Relaxed structures: F-43m BP(110) on P21/c Bi2O3(11-1)

5 cells of BP(110) on 1 of Bi2O3(11-1), with [1-11] along [101]; the film is strained by +4.9% and −4.5% in the plane and +0.1% along its normal. The learned potential PET-MAD placed the film on the substrate, for up to three pairs of terminations. DFT then relaxed up to 6 Å on each side of the interface, with the rest of the substrate held and the rest of the film rigid, and the same atoms of each slab alone.

The strained slab of F-43m BP(110) alone (70 B and 70 P atoms), relaxed in r2SCAN+rVV10:
140
Lattice="7.495 0 0 2.348 9.6882 0 0 0 34.56" pbc="T T F"
P 2.809 0.727 6.717
P 7.775 2.664 6.717
P 5.245 4.602 6.718
P 2.718 6.542 6.716
P 7.686 8.478 6.718
B 1.001 0.922 7.207
B 5.967 2.86 7.208
B 3.436 4.799 7.208
B 8.405 6.735 7.209
B 5.877 8.673 7.208
B 3.265 1.723 8.451
P 5.173 1.676 8.459
P 2.646 3.613 8.459
B 8.233 3.662 8.45
B 5.704 5.599 8.452
P 7.613 5.551 8.46
B 3.177 7.537 8.451
P 5.085 7.489 8.46
P 2.556 9.426 8.459
B 8.143 9.475 8.452
P 2.691 0.739 10.059
B 0.784 0.754 10.078
B 5.753 2.691 10.078
P 7.66 2.678 10.059
B 3.223 4.628 10.079
P 5.13 4.614 10.059
P 2.603 6.552 10.059
B 8.191 6.567 10.079
B 5.662 8.504 10.081
P 7.568 8.49 10.06
B 3.263 1.717 11.67
P 5.17 1.706 11.672
P 2.641 3.642 11.673
B 8.23 3.656 11.67
B 5.702 5.593 11.67
P 7.609 5.58 11.672
B 3.172 7.531 11.67
P 5.078 7.517 11.674
P 2.551 9.456 11.672
B 8.139 9.469 11.67
P 2.69 0.736 13.273
B 0.781 0.751 13.273
B 5.748 2.688 13.273
P 7.656 2.674 13.273
B 3.219 4.626 13.273
P 5.128 4.611 13.273
P 2.599 6.549 13.273
B 8.186 6.564 13.273
B 5.658 8.501 13.273
P 7.566 8.487 13.273
B 3.265 1.72 14.874
P 5.173 1.705 14.874
P 2.644 3.643 14.874
B 8.231 3.657 14.874
B 5.703 5.595 14.874
P 7.611 5.58 14.874
B 3.174 7.532 14.874
P 5.083 7.518 14.874
P 2.554 9.456 14.874
B 8.141 9.47 14.874
P 2.69 0.736 16.476
B 0.781 0.751 16.476
B 5.748 2.688 16.476
P 7.656 2.674 16.476
B 3.219 4.626 16.476
P 5.128 4.611 16.476
P 2.599 6.549 16.476
B 8.186 6.564 16.476
B 5.658 8.501 16.476
P 7.566 8.487 16.476
B 3.265 1.72 18.077
P 5.173 1.705 18.077
P 2.644 3.643 18.077
B 8.231 3.657 18.077
B 5.703 5.595 18.077
P 7.611 5.58 18.077
B 3.174 7.532 18.077
P 5.083 7.518 18.077
P 2.554 9.456 18.077
B 8.141 9.47 18.077
P 2.69 0.736 19.678
B 0.781 0.751 19.678
B 5.748 2.688 19.678
P 7.656 2.674 19.678
B 3.219 4.626 19.678
P 5.128 4.611 19.678
P 2.599 6.549 19.678
B 8.186 6.564 19.678
B 5.658 8.501 19.678
P 7.566 8.487 19.678
B 3.265 1.72 21.28
P 5.173 1.705 21.28
P 2.644 3.643 21.28
B 8.231 3.657 21.28
B 5.703 5.595 21.28
P 7.611 5.58 21.28
B 3.174 7.532 21.28
P 5.083 7.518 21.28
P 2.554 9.456 21.28
B 8.141 9.47 21.28
P 2.69 0.736 22.881
B 0.781 0.751 22.881
B 5.748 2.688 22.881
P 7.656 2.674 22.881
B 3.219 4.626 22.881
P 5.128 4.611 22.881
P 2.599 6.549 22.881
B 8.186 6.564 22.881
B 5.658 8.501 22.881
P 7.566 8.487 22.881
B 3.265 1.721 24.473
P 5.176 1.707 24.486
P 2.647 3.644 24.486
B 8.231 3.659 24.473
B 5.703 5.596 24.473
P 7.614 5.582 24.486
B 3.174 7.534 24.473
P 5.085 7.52 24.486
P 2.557 9.457 24.486
B 8.141 9.472 24.473
B 0.777 0.749 26.108
P 2.685 0.703 26.084
P 7.652 2.641 26.084
B 5.743 2.687 26.108
B 3.215 4.624 26.108
P 5.124 4.578 26.084
P 2.595 6.516 26.084
B 8.181 6.562 26.108
B 5.653 8.5 26.108
P 7.562 8.454 26.084
B 3.464 1.888 27.341
B 0.935 3.826 27.341
B 5.902 5.764 27.341
B 3.374 7.701 27.341
B 8.34 9.639 27.341
P 5.271 1.689 27.827
P 2.743 3.626 27.827
P 7.709 5.564 27.827
P 5.181 7.501 27.827
P 2.652 9.439 27.827
